Relaxed crystal structures

VNi2Ir (Pmmn), relaxed in r2SCAN:
{"group": "Pmmn", "origin": 2, "cell": {"a": 4.131, "b": 5.126, "c": 4.504}, "sites": [["V", "2a", 0.25, 0.25, 0.6603], ["Ir", "2b", 0.25, 0.75, 0.6674], ["Ni", "4e", 0.25, -0.0008, 0.1551]]}

NbNi2Ir (Pmmn), relaxed in r2SCAN:
{"group": "Pmmn", "origin": 2, "cell": {"a": 4.266, "b": 5.309, "c": 4.617}, "sites": [["Nb", "2a", 0.25, 0.25, 0.6594], ["Ir", "2b", 0.25, 0.75, 0.6852], ["Ni", "4e", 0.25, 0.0013, 0.1571]]}

NbNi2Ir (Pmmn), relaxed in PBEsol:
{"group": "Pmmn", "origin": 2, "cell": {"a": 4.249, "b": 5.29, "c": 4.591}, "sites": [["Nb", "2a", 0.25, 0.25, 0.6609], ["Ir", "2b", 0.25, 0.75, 0.6852], ["Ni", "4e", 0.25, 0.0008, 0.1587]]}
